Relaxed structures: amorphous Si85Al15 oxynitride with 52% N

A learned potential made each cell by melting and quenching, and DFT then relaxed it at 0 K.

A cell of the glass, with its volume free (Al6N32O29Si34), relaxed in r2SCAN+rVV10:
101
Lattice="10.4464 0 0 0 10.4464 0 0 0 10.4464" pbc="T T T"
N 2.942 1.066 0.001
O 5.669 1.083 0.041
N 10.052 7.232 0.158
Si 0.49 5.815 0.384
Si 3.326 5.755 0.377
N 0.394 9.78 0.42
Si 4.355 0.194 0.468
Si 6.811 2.125 0.548
Si 9.68 3.09 0.457
O 3.241 4.141 0.625
N 0.802 2.203 0.689
N 6.108 3.674 0.74
Si 8.377 7.401 0.691
N 7.728 5.921 1.236
O 3.057 6.662 1.719
O 0.73 5.419 1.942
N 8.671 8.653 1.942
O 7.219 1.498 2.007
N 9.084 3.45 1.991
Si 10.148 9.642 2.062
N 4.226 10.329 2.238
Si 5.57 3.851 2.348
N 9.852 0.895 2.525
Si 0.728 1.996 2.473
Si 8.228 4.915 2.504
O 5.129 7.737 2.715
Si 8.542 1.997 2.785
O 4.708 5.143 2.782
Si 4.039 6.573 2.989
Si 3.684 1.17 3.111
N 4.662 2.565 3.057
N 6.955 4.12 3.334
O 0.632 9.064 3.303
Si 5.072 9.236 3.259
N 2.054 1.379 3.436
Si 7.851 8.752 3.44
O 6.588 9.737 3.36
Si 0.342 5.055 3.485
N 0.682 3.353 3.604
N 9.22 5.624 3.712
O 7.478 7.422 4.271
O 8.868 9.661 4.4
N 8.394 2.164 4.487
O 3.438 6.784 4.459
Si 1.755 2.613 4.651
Si 4.591 2.736 4.738
O 1.255 5.616 4.683
O 4.497 9.198 4.798
O 4.087 1.11 4.911
Si 7.38 3.565 4.882
Al 0.17 9.07 5.035
O 3.142 3.442 5.078
Si 8.456 6.416 5.154
Si 8.763 0.661 5.261
N 5.895 3.092 5.632
Si 2.366 6.343 5.623
O 9.761 7.463 5.595
N 7.937 4.872 5.851
O 7.408 0.377 6.041
Si 4.185 10.231 5.991
N 10.242 0.363 6.056
O 1.462 2.381 6.303
N 1.597 7.777 6.398
N 3 5.403 6.85
O 2.813 9.985 6.789
O 5.2 0.175 7.15
Al 2.707 3.652 7.085
N 7.657 7.06 7.053
Si 0.057 7.163 7.118
Si 0.298 1.479 7.248
Si 5.587 3.243 7.34
Si 7.314 5.447 7.348
Si 6.737 0.49 7.48
N 0.089 5.586 7.5
O 4.089 2.73 7.608
Si 2.717 8.514 7.608
N 5.742 4.895 7.683
N 9.746 2.814 7.783
Al 4.316 6.035 7.918
N 4.251 7.866 7.88
N 6.811 2.162 7.968
N 9.778 8.353 8.216
Si 8.028 8.186 8.284
O 7.424 9.761 8.337
Si 0.199 4.257 8.408
O 0.887 0.842 8.638
Si 8.222 2.901 8.573
O 1.758 3.527 8.631
O 7.914 4.564 8.716
O 1.811 8.633 8.985
Al 5.27 7.911 9.504
Si 0.311 8.496 9.656
N 7.266 7.607 9.756
O 1.912 6.081 10.048
N 4.765 6.133 9.963
N 8.359 2.261 10.137
N 10.231 4.446 10.073
Si 1.274 0.666 10.242
Al 2.455 2.897 10.224
Al 6.502 5.326 10.347
O 4.579 9.182 10.377

A cell of the glass, with its volume free (Al6N32O29Si34), relaxed in r2SCAN+rVV10:
101
Lattice="10.6182 0 0 0 10.6182 0 0 0 10.6182" pbc="T T T"
N 0.583 9.652 0.118
O 7.457 5.006 0.446
O 3.269 8.412 0.426
Si 1.361 0.519 0.479
N 2.994 1.147 0.516
O 8.381 9.772 0.719
O 0.56 1.976 0.943
Al 2.029 3.169 1.117
N 5.691 7.567 1.247
Si 8.295 0.723 1.321
N 0.988 4.761 1.323
Al 1.753 8.658 1.25
O 6.813 1.233 1.523
Al 7.339 8.398 1.565
Si 7.707 5.503 2.013
O 4.993 2.973 2.084
N 8.493 7.054 2.099
N 1.015 7.296 2.204
N 1.62 10.463 2.227
Si 2.979 0.989 2.378
Si 1.816 5.773 2.358
N 3.57 5.773 2.423
O 9.431 0.849 2.464
Si 4.877 6.87 2.538
Si 5.745 1.673 2.674
N 8.634 4.333 2.692
N 2.273 2.534 2.828
O 6.081 5.618 2.818
Si 10.002 7.481 2.838
O 6.816 9.521 2.812
N 4.518 0.396 2.918
O 9.908 9.108 2.887
Si 0.036 10.503 3.04
Al 4.641 4.369 3.07
Si 5.398 9.634 3.54
N 4.522 8.171 3.736
N 1.37 5.024 3.879
Si 1.199 3.323 3.986
N 6.497 1.819 4.149
Si 8.654 3.785 4.188
O 0.336 0.358 4.543
N 10.084 2.881 4.526
N 10.186 7.061 4.507
O 4.669 3.851 4.737
Si 1.055 6.308 4.912
O 2.322 7.308 5.013
N 7.31 4.102 5.193
O 6.008 9.778 5.213
O 1.966 2.868 5.321
Si 5.973 3.049 5.255
Si 3.643 8.154 5.269
Si 9.967 1.372 5.386
Al 6.888 0.76 5.587
N 7.353 7.216 5.564
O 8.598 0.59 5.667
Si 9.066 7.027 5.774
O 3.184 9.667 5.786
Si 7.232 5.467 6.225
Si 6.275 8.36 6.201
O 8.926 5.471 6.267
O 0.891 5.85 6.445
N 4.73 7.649 6.504
N 6.118 2.064 6.681
Si 1.6 2.395 6.766
N 0.111 1.579 6.903
O 2.773 1.387 7.188
N 9.51 7.794 7.231
Si 2.927 10.37 7.244
N 6.043 5.343 7.358
N 6.9 9.218 7.624
O 1.731 3.727 7.71
Si 1.643 5.461 7.766
Si 4.812 6.381 7.757
O 1.416 9.934 7.775
N 3.332 5.482 7.985
Si 0.181 0.346 8.072
Si 8.546 8.886 8.116
Si 6.11 2.503 8.312
N 4.123 10.281 8.419
Si 9.686 6.767 8.664
Si 5.772 10.037 8.7
N 9.378 10.28 8.661
Si 3.317 3.959 8.815
O 8.536 5.646 8.758
N 4.546 2.872 8.941
O 7.361 3.286 8.999
N 0.626 6.038 9.045
O 6.142 0.989 9.154
O 4.89 7.18 9.202
O 0.631 1.301 9.394
Al 4.14 1.19 9.634
N 8.98 7.991 9.648
Si 8.226 4.429 9.756
N 9.888 3.853 9.981
N 2.24 3.874 10.067
O 5.78 9.377 10.185
Si 9.634 9.43 10.201
Si 10.164 2.268 10.298
Si 0.754 4.793 10.285
Si 4.79 8.083 10.547
O 8.818 1.49 10.613

A cell of the glass, with its volume free (Al6N32O29Si34), relaxed in r2SCAN+rVV10:
101
Lattice="10.6115 0 0 0 10.6115 0 0 0 10.6115" pbc="T T T"
O 4.056 5.139 0.035
Si 3.578 8.351 0.165
O 8.082 2.812 0.301
O 5.537 3.099 0.277
O 0.156 6.996 0.417
Si 8.53 9.273 0.551
N 7.95 0.245 0.743
N 0.134 3.489 0.726
Si 9.114 3.967 0.653
O 4.88 0.668 0.791
O 2.473 2.927 0.795
Si 5.156 4.494 1.027
N 6.524 5.6 1.052
O 2.406 7.857 1.139
N 4.768 8.715 1.327
Si 1.181 6.959 1.718
Si 1.529 3.848 1.812
Si 4.871 10.264 2.039
N 1.859 5.459 2.225
O 8.776 9.186 2.249
O 8.399 4.163 2.331
Si 7.487 5.668 2.431
O 8.668 6.687 2.387
Al 7.837 0.193 2.597
N 4.625 4.443 2.61
O 3.449 0.01 2.819
O 6.163 10.487 2.967
O 1.587 2.992 3.149
N 0.547 7.695 3.167
Al 3.336 5.619 3.449
Al 9.347 7.893 3.392
N 8.74 1.561 3.478
Si 8.447 3.193 3.782
N 6.714 5.632 3.908
Si 5.522 4.342 4.059
N 3.148 7.332 4.337
Si 3.029 10.562 4.363
Al 0.827 2.325 4.474
N 6.705 3.1 4.471
N 9.928 3.716 4.539
Si 1.538 7.915 4.532
O 1.709 9.573 4.848
O 8.309 10.109 4.848
O 2.278 1.253 4.951
N 4.194 4.853 5.011
Si 8.956 0.96 5.078
O 4.218 9.782 5.118
N 8.601 7.485 5.246
O 10.571 1.008 5.344
Si 7.065 6.566 5.269
Si 4.291 8.155 5.412
N 5.988 7.861 5.493
Si 10.428 4.651 5.85
O 0.623 7.63 5.887
Al 7.465 8.977 5.875
Si 6.625 2.31 6.034
Al 1.222 0.084 6.308
N 8.295 1.945 6.321
Si 3.288 4.456 6.331
N 1.578 4.788 6.322
Si 9.851 6.893 6.401
O 5.999 0.858 6.488
O 7.317 5.541 6.512
O 3.339 2.826 6.664
O 3.562 7.988 6.899
O 5.944 3.423 7.031
N 10.24 3.666 7.281
O 2.519 0.272 7.441
O 0.055 10.252 7.545
N 7.679 9.521 7.633
Si 9.005 2.625 7.736
Si 6.816 4.618 7.749
Si 6.384 0.052 7.906
Si 1.001 4.393 7.949
N 3.811 4.755 8.021
N 9.465 7.221 8.141
O 5.151 9.664 8.078
Si 3.375 3.038 8.281
Si 3.945 8.646 8.333
O 7.97 3.697 8.374
Si 8.56 8.574 8.754
N 1.775 3.243 8.864
O 0.784 5.655 8.926
Si 10.406 0.183 9.043
Si 2.666 0.424 9.04
N 9.293 1.498 8.991
N 6.247 5.64 8.984
N 6.54 1.164 9.228
N 3.861 1.704 9.189
Si 4.516 5.761 9.215
N 4.151 7.375 9.448
Si 10.137 6.377 9.635
N 3.058 9.493 9.573
N 9.623 9.478 9.825
N 1.178 0.886 9.853
Si 7.993 1.394 10.132
Si 5.199 1.672 10.21
N 7.745 7.936 10.235
Si 1.275 2.546 10.347
N 8.865 5.389 10.306
Si 7.307 6.222 10.268

A cell of the glass, with its volume free (Al6N32O31Si35), relaxed in r2SCAN+rVV10:
104
Lattice="10.835 0 0 0 10.835 0 0 0 10.835" pbc="T T T"
O 6.082 1.524 0.045
O 9.36 5.246 0.039
O 3.184 1.947 0.461
O 2.933 7.578 0.464
O 3.633 9.993 0.619
Si 4.339 8.467 0.696
N 0.154 2.804 0.905
O 7.372 9.945 0.972
Al 6.514 2.381 1.447
N 7.729 3.777 1.409
Al 10.6 9.967 1.385
O 1.181 0.326 1.563
N 10.269 8.152 1.57
O 4.973 3.382 1.735
Si 2.761 10.684 1.771
Si 3.521 2.484 1.941
N 9.566 0.396 2.14
Si 10.734 1.522 2.055
Si 0.824 3.755 2.141
N 0.841 5.533 2.21
O 5.005 8.338 2.219
N 2.529 3.77 2.329
Si 10.463 6.733 2.407
Al 7.827 10.761 2.437
N 3.923 6.05 2.637
Si 5.001 4.748 2.713
Si 7.821 4.875 2.698
N 3.504 1.022 2.822
N 6.357 5.762 2.83
N 6.819 1.424 2.912
Si 2.427 5.361 2.961
N 9.053 5.971 2.989
O 2.553 9.586 3.004
Si 5.213 7.107 3.258
N 0.346 2.555 3.36
O 7.628 9.576 3.642
O 7.954 3.767 4.142
O 4.808 3.991 4.118
Si 2.993 10.746 4.112
O 10.723 7.258 4.197
Si 7.263 2.106 4.326
N 2.151 5.44 4.631
Si 9.182 6.636 4.576
O 1.623 0.468 4.749
Si 1.051 1.987 4.826
O 8.55 1.414 5.003
N 5.211 7.462 5.001
O 4.004 10.032 5.127
O 2.37 2.832 5.227
Al 1.343 6.925 5.172
N 7.986 7.561 5.23
Si 7.978 9.347 5.167
O 9.619 9.669 5.427
O 6.2 2.531 5.52
Si 5.467 3.992 5.608
O 9.461 5.38 5.589
Si 2.639 4.309 5.799
Si 8.214 4.375 5.845
Si 4.071 8.545 5.817
N 6.691 5.15 5.969
O 0.028 2.027 6.063
Si 6.62 6.917 6.066
N 2.376 7.96 6.127
N 6.96 9.967 6.337
Si 9.326 1.726 6.406
O 4.142 4.285 6.477
N 8.611 3.198 6.983
Si 9.979 9.864 7.004
O 1.695 4.636 7.06
O 0.645 10.17 7.433
N 9.086 0.448 7.517
N 4.307 8.531 7.489
Si 7.372 0.067 7.631
N 6.882 7.319 7.727
O 9.487 8.464 7.683
Si 2.793 7.872 7.79
N 6.77 1.636 8.227
O 9.316 6.009 8.406
Si 8.442 7.423 8.402
Al 5.713 8.499 8.536
Si 7.93 2.846 8.551
Si 2.099 4.738 8.636
N 2.573 6.41 8.778
O 4.16 1.07 9.097
O 3.134 3.571 9.149
O 2.109 8.809 9.059
N 6.598 10.158 9.1
Al 0.903 10.484 9.127
Si 5.783 0.927 9.433
N 1.301 1.508 9.426
N 0.632 4.346 9.447
O 7.246 4.044 9.486
Si 10.349 5.619 9.622
Si 2.937 2.016 9.664
N 9.232 2.702 9.753
Si 0.133 2.722 9.986
Si 1.933 7.42 10.028
N 8.389 8.047 10.039
N 0.287 7.043 10.107
N 5.553 8.241 10.406
N 10.679 9.787 10.405
Si 7.068 9.094 10.531
Si 10.018 8.262 10.648
Si 8.389 3.952 10.696

A cell of the glass, with its volume free (Al6N32O29Si34), relaxed in r2SCAN+rVV10:
101
Lattice="10.4694 0 0 0 10.4694 0 0 0 10.4694" pbc="T T T"
Si 1.395 6.019 0.025
O 10.423 2.106 0.137
O 6.695 6.37 0.234
O 0.707 4.549 0.265
Si 8.746 2.316 0.628
N 8.562 0.679 0.772
Al 0.005 0.474 0.939
O 1.914 0.57 1.066
N 8.652 8.227 1.069
O 3.333 3.673 1.169
O 1.906 6.962 1.22
Si 7.666 6.868 1.407
Si 5.711 0.722 1.648
O 4.461 8.069 1.747
Si 8.301 9.785 1.692
O 8.696 5.696 1.797
O 9.203 3.162 1.927
N 6.625 9.805 2.08
O 4.251 0.465 2.303
O 6.386 2.057 2.31
Si 3.008 7.532 2.278
Si 2.669 0.267 2.562
N 9.966 10.183 2.605
Al 3.651 4.29 2.725
O 6.767 7.226 2.728
Si 5.737 8.47 2.679
Si 8.961 4.498 2.804
N 2.233 9.022 2.824
N 3.412 6.132 3.188
O 10.405 7.573 3.321
Si 0.614 9.028 3.376
Si 6.433 2.885 3.702
N 2.057 1.194 3.826
N 7.71 4.019 3.836
N 4.977 3.713 3.908
O 2.202 4.072 3.908
N 10.265 4.846 3.9
O 5.228 8.901 4.133
Si 9.709 0.482 4.175
Si 0.732 3.417 4.439
N 9.898 2.185 4.505
Si 2.604 5.663 4.571
Si 10.341 6.501 4.573
N 8.354 10.07 4.691
N 0.398 9.882 4.978
N 7.131 1.988 5.116
Si 8.469 3.06 5.054
N 1.565 6.818 5.221
Si 1.889 0.365 5.303
Si 4.838 4.224 5.507
N 9.009 6.946 5.501
Si 4.588 9.339 5.542
Si 7.201 0.305 5.641
N 2.907 9.525 5.685
O 3.56 5.167 5.803
Al 9.306 8.817 5.948
N 5.541 0.21 6.028
O 0.987 3.714 6.029
O 6.024 5.355 6.074
N 4.386 7.76 6.263
Si 2.597 7.895 6.251
O 4.675 2.96 6.462
N 8.715 4.014 6.45
Al 7.96 5.811 6.527
O 2 1.431 6.553
Si 5.446 6.686 6.914
O 7.848 9.809 7.011
Si 5.373 1.636 7.087
Si 10.344 4.218 7.074
O 6.946 7.369 7.143
O 10.381 8.417 7.293
O 0.253 5.734 7.391
N 2.328 7.562 7.879
N 6.76 2.184 7.993
Si 0.665 7.201 8.017
Si 2.555 1.587 8.093
Si 7.183 8.771 8.145
N 4.194 1.084 8.208
Si 8.128 3.418 8.305
O 7.505 5.039 8.273
N 9.941 3.362 8.469
O 4.981 6.373 8.453
N 5.642 9.078 8.712
Al 3.945 7.935 8.794
O 1.624 0.524 8.858
O 8.448 8.392 9.039
N 2.265 3.026 9.084
Si 4.745 10.366 9.386
Al 6.154 5.338 9.457
Si 6.141 2.459 9.643
N 5.094 3.834 9.644
Si 0.66 3.277 9.698
N 0.209 6.929 9.652
O 2.845 5.543 9.822
N 3.444 9.349 9.925
Si 3.441 3.981 10.032
N 7.71 3.126 10.055
Si 9.684 8.254 10.146
Si 1.904 9.993 10.095
N 5.565 1.021 10.448
N 0.354 9.453 10.41
